Relaxed structures: Fd-3m Ge(110) on P21/c La2Si2O7(011)

4 cells of Ge(110) on 1 of La2Si2O7(011), with [001] along [100]; the film is strained by −1.4% and −4.2% in the plane and +2.3% along its normal. The learned potential PET-MAD placed the film on the substrate, for up to three pairs of terminations. DFT then relaxed up to 6 Å on each side of the interface, with the rest of the substrate held and the rest of the film rigid, and the same atoms of each slab alone.

The interface (Ge88H8La24O84Si24), relaxed in r2SCAN+rVV10:
228
Lattice="5.4243 0 0 -0.0936 15.7818 0 0 0 60.48" pbc="T T F"
La 4.159 8.813 7.735
La 4.361 2.788 7.94
O 2.598 10.458 7.952
O 1.254 2.454 8.168
O -0.059 10.707 8.311
O 0.51 7.665 8.393
O 4.003 0.796 8.553
La 3.93 12.674 8.944
Si 1.398 10.665 9.045
O 2.923 4.249 9.139
O 0.158 4.462 9.21
Si 1.486 3.535 9.343
O 3.037 7.548 9.259
O 5.3 14.545 9.618
Si 1.482 7.847 9.685
O 1.75 12.05 9.776
Si 4.056 15.571 9.801
O 2.789 14.564 9.934
O 1.398 9.43 10.114
La 4.201 5.778 10.585
O 1.453 2.929 10.886
O 0.997 6.945 10.918
O 4.534 12.316 11.031
O 4.272 0.711 11.149
La 1.281 13.653 11.525
O 3.96 10.018 12.105
Si 1.524 3.777 12.273
O 2.748 4.847 12.271
O 3.736 7.356 12.358
Si 4.138 11.605 12.418
O 0.158 4.639 12.552
Si 4.211 0.273 12.699
O -0.082 15.005 13.049
Si 3.972 8.756 13.095
O 2.79 12.223 13.084
O 2.753 15.262 13.126
La 1.401 6.818 13.25
O -0.044 11.924 13.414
O 1.871 2.879 13.564
O 4.497 1.539 13.655
O 5.337 8.669 13.99
O 2.748 8.839 14.198
La 4.075 3.812 14.389
La 1.358 0.878 14.548
La 4.066 13.662 14.822
La 1.349 10.728 14.981
O 2.677 5.701 15.173
O 0.087 5.87 15.38
O 0.927 13.001 15.715
O 3.553 11.661 15.807
O 0.044 2.616 15.956
La 4.023 7.722 16.12
O 2.578 15.059 16.244
O 2.634 2.317 16.286
Si 1.452 5.784 16.275
O -0.011 15.317 16.321
Si 1.214 14.267 16.67
O 5.299 9.881 16.777
Si 1.278 2.92 16.968
O 1.738 7.153 17.075
Si 3.943 10.743 17.071
O 2.71 9.691 17.181
O 1.448 4.509 17.277
La 4.108 0.986 17.761
O 1.217 13.835 18.232
O 0.888 2.108 18.304
O 4.537 7.585 18.346
O 4.113 11.64 18.418
La 1.317 8.707 18.889
O 3.976 5.184 19.373
O 2.715 0.002 19.469
O 3.686 2.54 19.575
Si 1.388 14.732 19.579
Si 4.147 6.773 19.682
O 0.031 15.594 19.873
Si 4.117 11.208 19.98
O 5.342 10.158 20.329
Si 3.973 3.909 20.375
O 2.79 7.377 20.364
O 2.753 10.415 20.406
La 1.401 1.971 20.53
O 5.38 7.077 20.694
O 1.778 13.814 20.844
O 4.404 12.474 20.935
O 5.337 3.823 21.27
O 2.748 3.993 21.478
La 3.982 14.747 21.669
La 1.264 11.813 21.828
La 4.066 8.816 22.102
La 1.349 5.881 22.261
O 2.677 0.854 22.453
O 0.087 1.024 22.66
O 0.927 8.154 22.995
O 3.553 6.814 23.087
O -0.049 13.551 23.236
La 4.023 2.875 23.401
Si 1.447 0.944 23.536
O 2.578 10.213 23.524
O -0.009 10.472 23.605
O 2.52 13.239 23.646
Si 1.214 9.42 23.951
O 5.285 5.058 24.12
O 1.71 2.35 24.269
Si 1.162 13.88 24.277
O 2.724 4.831 24.441
Si 3.919 5.928 24.377
O 1.354 15.48 24.561
La 4.046 11.858 25.144
O 1.171 8.942 25.499
O 4.507 2.398 25.611
O 4.009 6.837 25.742
O 0.737 13.2 25.676
La 1.184 3.855 26.053
O 2.53 10.911 26.69
Si 1.279 9.88 26.834
O 0.022 10.899 27.001
Si 4.032 1.908 27.053
O 3.563 0.308 27.18
Si 3.883 6.114 27.205
O 3.591 13.424 27.172
O 2.42 5.486 27.347
O 5.169 5.183 27.404
O 2.637 2.575 27.535
La 1.341 12.693 27.816
Si 4.021 14.75 27.947
O 5.278 2.133 28.054
O 1.407 8.92 28.115
O 0.16 14.884 28.321
O 4.015 7.168 28.492
La 1.099 6.87 28.649
La 1.572 1.038 28.889
O 3.051 14.79 29.341
Ge 3.775 6.519 30.339
Ge 5.355 4.601 30.794
Ge 3.427 2.989 30.869
Ge 3.201 10.741 30.881
Ge 5.135 12.398 30.897
Ge 3.887 14.524 31.028
Ge 4.671 1.012 31.542
Ge 4.195 8.542 31.603
Ge 0.941 5.142 33.002
Ge 2.229 14.83 33.018
Ge 2.382 3.139 33.139
Ge 2.397 7.209 33.065
Ge 2.172 10.945 33.095
Ge 0.724 12.864 33.094
Ge 1.001 1.113 33.187
Ge 0.703 8.966 33.168
Ge 5.065 5.078 35.135
Ge 3.514 14.865 35.138
Ge 5.016 1.059 35.207
Ge 3.676 3.08 35.194
Ge 3.561 6.988 35.208
Ge 3.503 10.915 35.167
Ge 4.917 12.9 35.193
Ge 4.923 8.966 35.252
Ge 0.915 1.083 37.236
Ge 2.291 3.061 37.236
Ge 0.892 5.028 37.236
Ge 2.267 7.006 37.236
Ge 0.868 8.974 37.236
Ge 2.244 10.951 37.236
Ge 0.845 12.919 37.236
Ge 2.22 14.897 37.236
Ge 5.014 1.088 39.281
Ge 3.616 3.055 39.281
Ge 4.991 5.033 39.281
Ge 3.592 7.001 39.281
Ge 4.968 8.979 39.281
Ge 3.569 10.946 39.281
Ge 4.944 12.924 39.281
Ge 3.545 14.892 39.281
Ge 0.915 1.083 41.327
Ge 2.291 3.061 41.327
Ge 0.892 5.028 41.327
Ge 2.267 7.006 41.327
Ge 0.868 8.974 41.327
Ge 2.244 10.951 41.327
Ge 0.845 12.919 41.327
Ge 2.22 14.897 41.327
Ge 5.014 1.088 43.373
Ge 3.616 3.055 43.373
Ge 4.991 5.033 43.373
Ge 3.592 7.001 43.373
Ge 4.968 8.979 43.373
Ge 3.569 10.946 43.373
Ge 4.944 12.924 43.373
Ge 3.545 14.892 43.373
Ge 0.915 1.083 45.419
Ge 2.291 3.061 45.419
Ge 0.892 5.028 45.419
Ge 2.267 7.006 45.419
Ge 0.868 8.974 45.419
Ge 2.244 10.951 45.419
Ge 0.845 12.919 45.419
Ge 2.22 14.897 45.419
Ge 5.015 1.09 47.462
Ge 3.616 3.057 47.462
Ge 4.992 5.035 47.462
Ge 3.592 7.003 47.462
Ge 4.968 8.981 47.462
Ge 3.569 10.948 47.462
Ge 4.945 12.926 47.462
Ge 3.546 14.894 47.462
Ge 0.91 1.086 49.506
Ge 2.294 3.063 49.505
Ge 0.886 5.031 49.506
Ge 2.27 7.009 49.505
Ge 0.863 8.977 49.506
Ge 2.247 10.954 49.505
Ge 0.839 12.922 49.506
Ge 2.224 14.9 49.505
Ge 5.007 1.094 51.543
Ge 3.621 3.06 51.542
Ge 4.983 5.04 51.543
Ge 3.597 7.006 51.542
Ge 4.96 8.985 51.543
Ge 3.574 10.951 51.542
Ge 4.936 12.93 51.543
Ge 3.55 14.897 51.542
H 0.555 1.103 52.735
H 2.651 3.05 52.738
H 0.532 5.048 52.735
H 2.628 6.995 52.738
H 0.509 8.994 52.735
H 2.604 10.941 52.738
H 0.485 12.939 52.735
H 2.581 14.886 52.738

The strained slab of Fd-3m Ge(110) alone (Ge88H8), relaxed in r2SCAN+rVV10:
96
Lattice="5.4243 0 0 -0.0936 15.7818 0 0 0 35.84" pbc="T T F"
Ge 3.264 3.006 6.911
Ge 3.24 6.95 6.912
Ge 3.218 10.896 6.912
Ge 3.194 14.841 6.912
Ge 4.495 1.037 7.718
Ge 4.472 4.982 7.718
Ge 4.448 8.927 7.718
Ge 4.425 12.873 7.718
Ge 2.284 3.04 9.258
Ge 2.261 6.985 9.258
Ge 2.237 10.93 9.258
Ge 2.214 14.876 9.258
Ge 0.86 1.058 9.351
Ge 0.837 5.003 9.351
Ge 0.814 8.948 9.351
Ge 0.79 12.894 9.351
Ge 4.966 1.059 11.407
Ge 3.557 3.026 11.36
Ge 4.943 5.005 11.407
Ge 3.534 6.971 11.361
Ge 4.919 8.95 11.407
Ge 3.51 10.916 11.36
Ge 4.896 12.896 11.407
Ge 3.487 14.862 11.36
Ge 0.877 1.051 13.431
Ge 2.253 3.028 13.431
Ge 0.854 4.996 13.431
Ge 2.229 6.974 13.431
Ge 0.83 8.941 13.431
Ge 2.206 10.919 13.431
Ge 0.807 12.887 13.431
Ge 2.183 14.865 13.431
Ge 4.976 1.056 15.477
Ge 3.578 3.023 15.477
Ge 4.953 5.001 15.477
Ge 3.554 6.969 15.477
Ge 4.93 8.946 15.477
Ge 3.531 10.914 15.477
Ge 4.906 12.892 15.477
Ge 3.507 14.86 15.477
Ge 0.877 1.051 17.523
Ge 2.253 3.028 17.523
Ge 0.854 4.996 17.523
Ge 2.229 6.974 17.523
Ge 0.83 8.941 17.523
Ge 2.206 10.919 17.523
Ge 0.807 12.887 17.523
Ge 2.183 14.865 17.523
Ge 4.976 1.056 19.569
Ge 3.578 3.023 19.569
Ge 4.953 5.001 19.569
Ge 3.554 6.969 19.569
Ge 4.93 8.946 19.569
Ge 3.531 10.914 19.569
Ge 4.906 12.892 19.569
Ge 3.507 14.86 19.569
Ge 0.877 1.051 21.615
Ge 2.253 3.028 21.615
Ge 0.854 4.996 21.615
Ge 2.229 6.974 21.615
Ge 0.83 8.941 21.615
Ge 2.206 10.919 21.615
Ge 0.807 12.887 21.615
Ge 2.183 14.865 21.615
Ge 4.977 1.058 23.658
Ge 3.578 3.025 23.657
Ge 4.954 5.003 23.658
Ge 3.554 6.97 23.657
Ge 4.93 8.949 23.658
Ge 3.531 10.916 23.657
Ge 4.907 12.894 23.658
Ge 3.508 14.861 23.657
Ge 0.872 1.054 25.701
Ge 2.256 3.031 25.7
Ge 0.848 4.999 25.701
Ge 2.233 6.976 25.7
Ge 0.825 8.944 25.701
Ge 2.209 10.922 25.7
Ge 0.802 12.89 25.701
Ge 2.186 14.867 25.7
Ge 4.969 1.062 27.739
Ge 3.583 3.028 27.738
Ge 4.945 5.007 27.739
Ge 3.559 6.974 27.738
Ge 4.922 8.953 27.739
Ge 3.536 10.919 27.738
Ge 4.899 12.898 27.739
Ge 3.513 14.864 27.738
H 0.518 1.071 28.931
H 2.613 3.018 28.934
H 0.494 5.016 28.931
H 2.59 6.963 28.934
H 0.471 8.962 28.931
H 2.566 10.909 28.934
H 0.447 12.907 28.931
H 2.543 14.854 28.934
